Relaxed crystal structures

ScAlNb2Te6 (P-3m1), relaxed in r2SCAN+rVV10:
{"group": "P-3m1", "cell": {"a": 3.714, "c": 21.591}, "sites": [["Sc", "1a", 0, 0, 0], ["Al", "1b", 0, 0, 0.5], ["Nb", "2c", 0, 0, 0.1752], ["Te", "2d", "1/3", "2/3", 0.0904], ["Te", "2d", "1/3", "2/3", 0.2591], ["Te", "2d", "1/3", "2/3", 0.5802]]}

ScAlNb2Te6 (Pnma), relaxed in r2SCAN+rVV10:
{"group": "Pnma", "cell": {"a": 6.558, "b": 14.111, "c": 12.115}, "sites": [["Nb", "4c", 0.0261, 0.25, 0.3135], ["Nb", "4c", 0.8118, 0.25, 0.528], ["Sc", "4c", 0.3276, 0.25, 0.6666], ["Al", "4c", 0.4235, 0.25, 0.4141], ["Te", "8d", 0.7026, 0.1213, 0.3415], ["Te", "8d", 0.1501, 0.1228, 0.4945], ["Te", "8d", 0.6725, 0.1139, 0.6702]]}

ScAlNb2Te6 (P3m1), relaxed in r2SCAN+rVV10:
{"group": "P3m1", "cell": {"a": 8.072, "c": 20.032}, "sites": [["Sc", "1a", 0, 0, 0.617], ["Sc", "3d", 0.1645, -0.1645, 0.4241], ["Te", "1a", 0, 0, 0.3433], ["Te", "3d", 0.8436, 0.1564, 0.5164], ["Al", "1c", "2/3", "1/3", 0.5482], ["Nb", "1c", "2/3", "1/3", 0.9209], ["Nb", "3d", 0.7905, 0.2095, 0.7809], ["Te", "1c", "2/3", "1/3", 0.6769], ["Te", "3d", 0.4911, 0.5089, 0.8645], ["Nb", "1b", "1/3", "2/3", 0.2227], ["Nb", "3d", 0.4699, 0.5301, 0.1103], ["Te", "1b", "1/3", "2/3", 0.0112], ["Te", "3d", 0.1474, 0.8526, 0.1796], ["Al", "1a", 0, 0, -0.0226], ["Te", "1a", 0, 0, 0.8447], ["Te", "3d", 0.8203, 0.1797, 0.0232], ["Al", "1c", "2/3", "1/3", 0.2979], ["Te", "1c", "2/3", "1/3", 0.1681], ["Te", "3d", 0.488, 0.512, 0.3351], ["Al", "1b", "1/3", "2/3", 0.6471], ["Te", "1b", "1/3", "2/3", 0.5132], ["Te", "3d", 0.1633, 0.8367, 0.7039]]}

ScAlNb2Te6 (P-3m1), relaxed in r2SCAN+rVV10:
{"group": "P-3m1", "cell": {"a": 7.993, "c": 20.448}, "sites": [["Sc", "1a", 0, 0, 0], ["Sc", "3f", 0.5, 0, 0.5], ["Al", "2d", "1/3", "2/3", 0.0572], ["Te", "2d", "2/3", "1/3", 0.0713], ["Te", "6i", 0.1567, 0.8433, 0.0978], ["Nb", "6i", 0.7909, 0.2091, 0.1749], ["Te", "2c", 0, 0, 0.2364], ["Te", "6i", 0.4893, 0.5107, 0.2571], ["Nb", "2d", "2/3", "1/3", 0.3124], ["Al", "2c", 0, 0, 0.3627], ["Te", "6i", 0.8249, 0.1751, 0.4097], ["Te", "2d", "1/3", "2/3", 0.4191]]}

ScAlNb2Te6 (P21/c), relaxed in r2SCAN+rVV10:
{"group": "P2_1/a", "cell": {"a": 6.514, "b": 8.138, "c": 20.871, "beta": 89.38}, "sites": [["Sc", "4e", 0.251, 0.124, 0.0005], ["Te", "4e", 0.5895, 0.1258, 0.087], ["Te", "4e", 0.5869, 0.6264, 0.0861], ["Al", "4e", 0.6726, -0.0006, 0.3308], ["Nb", "4e", 0.2758, 0.1604, 0.3304], ["Nb", "4e", 0.0702, 0.8396, 0.3311], ["Te", "4e", 0.955, 0.1102, 0.2429], ["Te", "4e", 0.396, 0.8882, 0.2433], ["Te", "4e", 0.9489, 0.1114, 0.4184], ["Te", "4e", 0.3908, 0.8893, 0.419]]}

ScAlNb2Te6 (P-1), relaxed in r2SCAN+rVV10:
{"group": "P-1", "cell": {"a": 10.625, "b": 7.831, "c": 6.986, "alpha": 92.42, "beta": 89.96, "gamma": 99.66}, "sites": [["Sc", "1a", 0, 0, 0], ["Sc", "1c", 0, 0.5, 0], ["Nb", "2i", 0.3953, 0.3749, -0.0026], ["Nb", "2i", 0.3711, 0.7912, 0.0115], ["Al", "2i", 0.8774, 0.2206, 0.3939], ["Te", "2i", 0.1091, 0.2827, 0.2635], ["Te", "2i", 0.1308, 0.7858, 0.2337], ["Te", "2i", 0.7572, 0.9536, 0.2066], ["Te", "2i", 0.7693, 0.4643, 0.2412], ["Te", "2i", 0.4408, 0.1188, 0.2491], ["Te", "2i", 0.4398, 0.6112, 0.3053]]}

Sc3AlTe6 (P-1), no spin, relaxed in r2SCAN+rVV10:
{"group": "P-1", "cell": {"a": 11.017, "b": 8.315, "c": 6.823, "alpha": 90, "beta": 90, "gamma": 100.89}, "sites": [["Sc", "1a", 0, 0, 0], ["Sc", "1c", 0, 0.5, 0], ["Sc", "2i", 0.3533, 0.3375, 0.0115], ["Sc", "2i", 0.3503, 0.8384, 0.0037], ["Al", "2i", 0.8857, 0.2218, 0.3839], ["Te", "2i", 0.1118, 0.2778, 0.2519], ["Te", "2i", 0.1163, 0.7787, 0.236], ["Te", "2i", 0.777, 0.9412, 0.2492], ["Te", "2i", 0.7769, 0.4472, 0.2487], ["Te", "2i", 0.442, 0.1113, 0.2534], ["Te", "2i", 0.4458, 0.6108, 0.2513]]}

Sc3AlTe6 (P-3m1), no spin, relaxed in r2SCAN+rVV10:
{"group": "P-3m1", "cell": {"a": 8.325, "c": 20.52}, "sites": [["Sc", "1a", 0, 0, 0], ["Sc", "3f", 0.5, 0, 0.5], ["Al", "2d", "1/3", "2/3", 0.0456], ["Te", "2d", "2/3", "1/3", 0.0822], ["Te", "6i", 0.1606, 0.8394, 0.0865], ["Sc", "6i", 0.8239, 0.1761, 0.1727], ["Te", "2c", 0, 0, 0.2443], ["Te", "6i", 0.4981, 0.5019, 0.2485], ["Sc", "2d", "2/3", "1/3", 0.3216], ["Al", "2c", 0, 0, 0.3728], ["Te", "6i", 0.8284, 0.1716, 0.4147], ["Te", "2d", "1/3", "2/3", 0.4239]]}

ScAlNb2Te6 (Imm2), relaxed in r2SCAN+rVV10:
{"group": "Imm2", "cell": {"a": 8.018, "b": 24.645, "c": 11.423}, "sites": [["Sc", "4d", 0, 0.0941, 0.125], ["Sc", "4c", 0.2353, 0, 0.8679], ["Te", "4d", 0, 0.086, 0.8762], ["Te", "4c", 0.2229, 0, 0.1212], ["Al", "2b", 0.5, 0, 0.2213], ["Nb", "4d", 0, 0.2616, 0.1167], ["Nb", "4d", 0, 0.3993, 0.0941], ["Nb", "8e", 0.1845, 0.3324, 0.9164], ["Te", "4d", 0, 0.4204, 0.864], ["Te", "4d", 0, 0.2389, 0.8868], ["Te", "8e", 0.2594, 0.3314, 0.1507], ["Al", "2a", 0, 0, 0.493], ["Te", "4d", 0, 0.0956, 0.3874], ["Te", "4c", 0.2794, 0, 0.6151], ["Al", "4d", 0, 0.3298, 0.4999], ["Te", "4d", 0, 0.2402, 0.3776], ["Te", "4d", 0, 0.4166, 0.3621], ["Te", "8e", 0.2477, 0.3249, 0.6538]]}

ScAlNb2Te6 (P1), relaxed in r2SCAN+rVV10:
{"group": "P1", "cell": {"a": 7.399, "b": 7.4, "c": 35.947, "alpha": 89.21, "beta": 92.36, "gamma": 120.03}, "sites": [["Sc", "1a", 0, 0, 0], ["Sc", "1a", 0.3351, 0.6699, 0.0001], ["Sc", "1a", 0.6698, 0.3345, 0.0002], ["Te", "1a", 0.3441, 0.0036, 0.0443], ["Te", "1a", 0.0127, 0.3367, 0.0443], ["Te", "1a", 0.6774, 0.6698, 0.0443], ["Al", "1a", 0.361, 0.007, 0.1165], ["Al", "1a", 0.0272, 0.34, 0.1165], ["Al", "1a", 0.6941, 0.6732, 0.1165], ["Te", "1a", 0.7007, 0.0092, 0.1467], ["Te", "1a", 0.033, 0.6734, 0.1467], ["Te", "1a", 0.3686, 0.3415, 0.1468], ["Te", "1a", 0.6583, -0.0004, 0.9555], ["Te", "1a", -0.0085, 0.6659, 0.9557], ["Te", "1a", 0.3259, 0.3333, 0.9566], ["Al", "1a", 0.6423, -0.0041, 0.8831], ["Al", "1a", -0.0247, 0.663, 0.8833], ["Al", "1a", 0.3097, 0.3299, 0.8846], ["Te", "1a", 0.3017, -0.0019, 0.8536], ["Te", "1a", -0.0274, 0.3282, 0.8537], ["Te", "1a", 0.6331, 0.6587, 0.8532], ["Nb", "1a", 0.0657, 0.0152, 0.298], ["Nb", "1a", 0.5796, 0.0402, 0.2976], ["Nb", "1a", 0.0406, 0.5044, 0.2976], ["Nb", "1a", 0.5765, 0.5009, 0.2976], ["Nb", "1a", 0.1156, 0.0185, 0.4975], ["Nb", "1a", 0.6043, 0.0167, 0.4987], ["Nb", "1a", 0.1175, 0.5299, 0.4987], ["Nb", "1a", 0.6117, 0.5225, 0.498], ["Nb", "1a", 0.1493, 0.0416, 0.7025], ["Nb", "1a", 0.657, 0.0329, 0.7019], ["Nb", "1a", 0.1554, 0.5306, 0.7019], ["Nb", "1a", 0.6458, 0.5433, 0.7025], ["Sc", "1a", 0.0869, 0.0202, 0.3969], ["Sc", "1a", 0.6334, 0.0315, 0.601], ["Sc", "1a", 0.1298, 0.5281, 0.601], ["Te", "1a", 0.2192, 0.3483, 0.2485], ["Te", "1a", 0.7203, 0.3461, 0.2434], ["Te", "1a", 0.2253, 0.8486, 0.2485], ["Te", "1a", 0.7194, 0.8422, 0.2486], ["Te", "1a", 0.2464, 0.3589, 0.3467], ["Te", "1a", 0.7444, 0.3508, 0.3517], ["Te", "1a", 0.248, 0.8478, 0.3468], ["Te", "1a", 0.7349, 0.8455, 0.3467], ["Te", "1a", 0.4427, 0.1896, 0.4477], ["Te", "1a", 0.9307, 0.1904, 0.4493], ["Te", "1a", 0.4338, 0.6868, 0.4475], ["Te", "1a", 0.9312, 0.6781, 0.4478], ["Te", "1a", 0.4523, 0.1941, 0.5486], ["Te", "1a", 0.9597, 0.1876, 0.5477], ["Te", "1a", 0.4612, 0.6865, 0.5492], ["Te", "1a", 0.9535, 0.6954, 0.5486], ["Te", "1a", 0.3111, 0.3633, 0.6511], ["Te", "1a", 0.803, 0.3723, 0.6527], ["Te", "1a", 0.3045, 0.8704, 0.6526], ["Te", "1a", 0.8129, 0.865, 0.6512], ["Te", "1a", 0.3284, 0.3719, 0.7539], ["Te", "1a", 0.827, 0.3736, 0.7515], ["Te", "1a", 0.3309, 0.8694, 0.7515], ["Te", "1a", 0.8325, 0.876, 0.7536]]}

ScAlNb2Te6 (P-3m1), relaxed in r2SCAN+rVV10:
{"group": "P-3m1", "cell": {"a": 8.063, "c": 40.068}, "sites": [["Sc", "1a", 0, 0, 0], ["Al", "2d", "1/3", "2/3", 0.0298], ["Te", "2d", "2/3", "1/3", 0.0358], ["Te", "6i", 0.1565, 0.8435, 0.0498], ["Nb", "6i", 0.7907, 0.2093, 0.0885], ["Te", "2c", 0, 0, 0.1215], ["Te", "6i", 0.4907, 0.5093, 0.1301], ["Nb", "2d", "2/3", "1/3", 0.1582], ["Al", "2c", 0, 0, 0.1871], ["Te", "2d", "1/3", "2/3", 0.2038], ["Te", "6i", 0.8199, 0.1801, 0.2099], ["Nb", "6i", 0.47, 0.53, 0.2533], ["Te", "2d", "2/3", "1/3", 0.2826], ["Te", "6i", 0.1479, 0.8521, 0.2882], ["Nb", "2d", "1/3", "2/3", 0.3104], ["Al", "2d", "2/3", "1/3", 0.3476], ["Te", "6i", 0.4875, 0.5125, 0.3661], ["Te", "2c", 0, 0, 0.3698], ["Sc", "6i", 0.1629, 0.8371, 0.4108], ["Te", "2d", "1/3", "2/3", 0.4531], ["Te", "6i", 0.8366, 0.1634, 0.4561], ["Al", "2d", "2/3", "1/3", 0.4819], ["Sc", "1b", 0, 0, 0.5]]}

ScAlNb2Te6 (Cm), relaxed in r2SCAN+rVV10:
{"group": "Cm", "cell": {"a": 35.634, "b": 8.081, "c": 8.114, "beta": 102.35}, "sites": [["Sc", "2a", 0, 0, 0], ["Sc", "2a", 0.0015, 0, 0.5535], ["Sc", "4b", 0.2505, 0.224, 0.5291], ["Al", "2a", 0.1234, 0, 0.3915], ["Al", "2a", 0.5256, 0, 0.2932], ["Al", "2a", 0.7758, 0, 0.0489], ["Al", "2a", 0.8735, 0, 0.6585], ["Nb", "2a", 0.3358, 0, 0.9045], ["Nb", "2a", 0.3426, 0, 0.306], ["Nb", "2a", 0.6505, 0, 0.7306], ["Nb", "2a", 0.656, 0, 0.1478], ["Nb", "4b", 0.0902, 0.3077, 0.8541], ["Nb", "4b", 0.4034, 0.2049, 0.1925], ["Te", "2a", 0.0838, 0, 0.08], ["Te", "2a", 0.0851, 0, 0.635], ["Te", "2a", 0.252, 0, 0.7964], ["Te", "2a", 0.2548, 0, 0.2701], ["Te", "2a", 0.4151, 0, 0.9342], ["Te", "2a", 0.419, 0, 0.466], ["Te", "2a", 0.576, 0, 0.5749], ["Te", "2a", 0.5794, 0, 0.1174], ["Te", "2a", 0.7366, 0, 0.7498], ["Te", "2a", 0.7389, 0, 0.2843], ["Te", "2a", 0.9141, 0, 0.4222], ["Te", "2a", 0.9137, 0, 0.9694], ["Te", "4b", 0.0046, 0.2651, 0.7804], ["Te", "4b", 0.1639, 0.2743, 0.4461], ["Te", "4b", 0.1676, 0.2383, 0.9541], ["Te", "4b", 0.3275, 0.2669, 0.0954], ["Te", "4b", 0.334, 0.2237, 0.6047], ["Te", "4b", 0.4875, 0.2664, 0.2635]]}

ScAlNb2Te6 (P3m1), relaxed in r2SCAN+rVV10:
{"group": "P3m1", "cell": {"a": 7.976, "c": 40.881}, "sites": [["Sc", "3d", 0.1628, -0.1628, 0], ["Te", "1a", 0, 0, 0.9589], ["Te", "3d", 0.8447, 0.1553, 0.0463], ["Sc", "1a", 0, 0, 0.0956], ["Al", "1c", "2/3", "1/3", 0.0618], ["Al", "1b", "1/3", "2/3", 0.1092], ["Te", "1b", "1/3", "2/3", 0.0434], ["Te", "3d", 0.1638, 0.8362, 0.1384], ["Nb", "3d", 0.7911, 0.2089, 0.1763], ["Te", "1c", "2/3", "1/3", 0.125], ["Te", "3d", 0.4899, 0.5101, 0.2175], ["Nb", "1c", "2/3", "1/3", 0.2454], ["Al", "1a", 0, 0, 0.2722], ["Te", "1a", 0, 0, 0.2075], ["Te", "3d", 0.8211, 0.1789, 0.2963], ["Nb", "3d", 0.4634, 0.5366, 0.3372], ["Te", "1b", "1/3", "2/3", 0.2875], ["Te", "3d", 0.1583, 0.8417, 0.3771], ["Sc", "1b", "1/3", "2/3", 0.4164], ["Al", "1c", "2/3", "1/3", 0.433], ["Te", "1c", "2/3", "1/3", 0.3686], ["Te", "3d", 0.4969, 0.5031, 0.4628], ["Nb", "3d", 0.1275, 0.8725, 0.4985], ["Te", "1a", 0, 0, 0.4483], ["Te", "3d", 0.8465, 0.1535, 0.5462], ["Sc", "1a", 0, 0, 0.596], ["Al", "1c", "2/3", "1/3", 0.5592], ["Al", "1b", "1/3", "2/3", 0.6001], ["Te", "1b", "1/3", "2/3", 0.534], ["Te", "3d", 0.1686, 0.8314, 0.6345], ["Nb", "3d", 0.7954, 0.2046, 0.6723], ["Te", "1c", "2/3", "1/3", 0.6227], ["Te", "3d", 0.4935, 0.5065, 0.7133], ["Sc", "1c", "2/3", "1/3", 0.752], ["Al", "1a", 0, 0, 0.769], ["Te", "1a", 0, 0, 0.7037], ["Te", "3d", 0.8285, 0.1715, 0.7976], ["Nb", "3d", 0.4614, 0.5386, 0.8367], ["Te", "1b", "1/3", "2/3", 0.7865], ["Te", "3d", 0.1563, 0.8437, 0.877], ["Sc", "1b", "1/3", "2/3", 0.9117], ["Al", "1c", "2/3", "1/3", 0.9298], ["Te", "1c", "2/3", "1/3", 0.8666], ["Te", "3d", 0.4973, 0.5027, 0.9586]]}

ScAlNb2Te6 (P-3m1), relaxed in HSE06+D3:
{"group": "P-3m1", "cell": {"a": 7.821, "c": 20.089}, "sites": [["Sc", "1a", 0, 0, 0], ["Sc", "3f", 0.5, 0, 0.5], ["Al", "2d", "1/3", "2/3", 0.0567], ["Te", "2d", "2/3", "1/3", 0.0713], ["Te", "6i", 0.1564, 0.8436, 0.0988], ["Nb", "6i", 0.792, 0.208, 0.1754], ["Te", "2c", 0, 0, 0.2355], ["Te", "6i", 0.4862, 0.5138, 0.2581], ["Nb", "2d", "2/3", "1/3", 0.3123], ["Al", "2c", 0, 0, 0.3621], ["Te", "6i", 0.8246, 0.1754, 0.4092], ["Te", "2d", "1/3", "2/3", 0.4163]]}

ScAlNb2Te6 (R-3m), relaxed in r2SCAN+rVV10:
{"group": "R-3m", "cell": {"a": 7.969, "c": 61.055}, "sites": [["Sc", "3a", 0, 0, 0], ["Sc", "9d", 0.5, 0, 0.5], ["Al", "6c", 0, 0, 0.1207], ["Al", "6c", 0, 0, 0.3145], ["Nb", "6c", 0, 0, 0.4384], ["Nb", "18h", 0.1246, 0.8754, 0.6078], ["Te", "6c", 0, 0, 0.0786], ["Te", "6c", 0, 0, 0.1937], ["Te", "6c", 0, 0, 0.3575], ["Te", "18h", 0.1559, 0.8441, 0.2468], ["Te", "18h", 0.157, 0.843, 0.9672], ["Te", "18h", 0.159, 0.841, 0.5288]]}

Sc3AlTe6 (Cm), no spin, relaxed in r2SCAN+rVV10:
{"group": "Cm", "cell": {"a": 20.594, "b": 4.117, "c": 7.274, "beta": 97.07}, "sites": [["Sc", "2a", 0, 0, 0], ["Al", "2a", 0.3733, 0, 0.7944], ["Sc", "2a", 0.1766, 0, 0.0887], ["Sc", "2a", 0.6686, 0, 0.5384], ["Te", "2a", 0.084, 0, 0.3628], ["Te", "2a", 0.2448, 0, 0.7575], ["Te", "2a", 0.4217, 0, 0.1414], ["Te", "2a", 0.5899, 0, 0.8683], ["Te", "2a", 0.756, 0, 0.2666], ["Te", "2a", 0.9225, 0, 0.6322]]}

ScAlNb2Te6 (Pmn21), relaxed in r2SCAN+rVV10:
{"group": "Pmn2_1", "cell": {"a": 3.886, "b": 6.858, "c": 20.478}, "sites": [["Sc", "2a", 0, 0.2485, 0], ["Al", "2a", 0, 0.899, 0.3635], ["Nb", "2a", 0, 0.3062, 0.6659], ["Nb", "2a", 0, 0.3393, 0.172], ["Te", "2a", 0, 0.5617, 0.4192], ["Te", "2a", 0, 0.5751, 0.7648], ["Te", "2a", 0, 0.6175, 0.0725], ["Te", "2a", 0, 0.905, 0.9168], ["Te", "2a", 0, 0.8996, 0.5985], ["Te", "2a", 0, 0.9358, 0.235]]}
